Relaxed crystal structures

BaLaInO4 (P21), relaxed in r2SCAN:
{"group": "P2_1", "cell": {"a": 6.011, "b": 5.896, "c": 7.05, "beta": 112.94}, "sites": [["In", "2a", 0.7414, 0, 0.0041], ["La", "2a", 0.053, 0.0087, 0.7115], ["Ba", "2a", 0.3923, 0.9927, 0.2906], ["O", "2a", 0.0318, 0.2319, 0.0253], ["O", "2a", 0.424, 0.7984, 0.9374], ["O", "2a", 0.9081, 0.9108, 0.3503], ["O", "2a", 0.6491, 0.0374, 0.6718]]}

BaLa2O4 (R-3m), relaxed in r2SCAN:
{"group": "R-3m", "cell": {"a": 3.926, "c": 28.073}, "sites": [["Ba", "3a", 0, 0, 0], ["La", "6c", 0, 0, 0.2223], ["O", "6c", 0, 0, 0.1348], ["O", "6c", 0, 0, 0.3893]]}

Ba4ZrSnO8 (Cmmm), relaxed in r2SCAN:
{"group": "Cmmm", "cell": {"a": 5.893, "b": 13.432, "c": 5.891}, "sites": [["Sn", "2a", 0, 0, 0], ["Zr", "2c", 0.5, 0, 0.5], ["Ba", "4i", 0, 0.3523, 0], ["Ba", "4j", 0, 0.1467, 0.5], ["O", "8o", 0.2495, 0, 0.2487], ["O", "4i", 0, 0.1552, 0], ["O", "4j", 0, 0.3425, 0.5]]}

Ba4TiSnO8 (Cmmm), relaxed in r2SCAN:
{"group": "Cmmm", "cell": {"a": 5.767, "b": 13.332, "c": 5.768}, "sites": [["Sn", "2a", 0, 0, 0], ["Ti", "2c", 0.5, 0, 0.5], ["Ba", "4i", 0, 0.355, 0], ["Ba", "4j", 0, 0.146, 0.5], ["O", "8o", 0.2559, 0, 0.2562], ["O", "4i", 0, 0.1548, 0], ["O", "4j", 0, 0.3512, 0.5]]}

Ba4InNbO8 (Cmmm), relaxed in r2SCAN:
{"group": "Cmmm", "cell": {"a": 5.885, "b": 13.356, "c": 5.899}, "sites": [["In", "2a", 0, 0, 0], ["Nb", "2c", 0.5, 0, 0.5], ["Ba", "4i", 0, 0.3535, 0], ["Ba", "4j", 0, 0.1455, 0.5], ["O", "8o", 0.261, 0, 0.2637], ["O", "4i", 0, 0.161, 0], ["O", "4j", 0, 0.3482, 0.5]]}

Ba2ZrSnO6 (Fm-3m), no spin, relaxed in r2SCAN:
{"group": "Fm-3m", "cell": {"a": 8.331}, "sites": [["Sn", "4a", 0, 0, 0], ["Zr", "4b", 0.5, 0.5, 0.5], ["Ba", "8c", 0.25, 0.25, 0.25], ["O", "24e", 0.2486, 0, 0]]}

Ba3SrSn2O8 (Amm2), relaxed in r2SCAN:
{"group": "Amm2", "cell": {"a": 5.847, "b": 5.847, "c": 13.153}, "sites": [["Sn", "2a", 0, 0, 0], ["Sn", "2b", 0.5, 0, 0.498], ["Sr", "2a", 0, 0, 0.3585], ["Ba", "2a", 0, 0, 0.6474], ["Ba", "2b", 0.5, 0, 0.8516], ["Ba", "2b", 0.5, 0, 0.1466], ["O", "8f", 0.2463, 0.2531, 0.9967], ["O", "2a", 0, 0, 0.1596], ["O", "2a", 0, 0, 0.8432], ["O", "2b", 0.5, 0, 0.6541], ["O", "2b", 0.5, 0, 0.3419]]}

Ba4InNbO8 (I41/amd), relaxed in r2SCAN:
{"group": "I4_1/amd", "origin": 1, "cell": {"a": 5.893, "c": 26.709}, "sites": [["In", "4a", 0, 0, 0], ["Nb", "4b", 0, 0, 0.5], ["Ba", "8e", 0, 0, 0.1766], ["Ba", "8e", 0, 0, 0.3226], ["O", "16g", 0.2624, 0.2624, 0], ["O", "8e", 0, 0, 0.0804], ["O", "8e", 0, 0, 0.4241]]}

Ba4InNbO8 (P4/nmm), relaxed in r2SCAN:
{"group": "P4/nmm", "origin": 2, "cell": {"a": 5.848, "c": 13.575}, "sites": [["Ba", "2a", 0.75, 0.25, 0], ["Ba", "4f", 0.75, 0.25, 0.2986], ["Ba", "2c", 0.25, 0.25, 0.5001], ["In", "2c", 0.25, 0.25, 0.1562], ["Nb", "2c", 0.25, 0.25, 0.847], ["O", "2c", 0.25, 0.25, 0.995], ["O", "8j", 0.5107, 0.5107, 0.1529], ["O", "2c", 0.25, 0.25, 0.3144], ["O", "2c", 0.25, 0.25, 0.6989], ["O", "2b", 0.75, 0.25, 0.5]]}
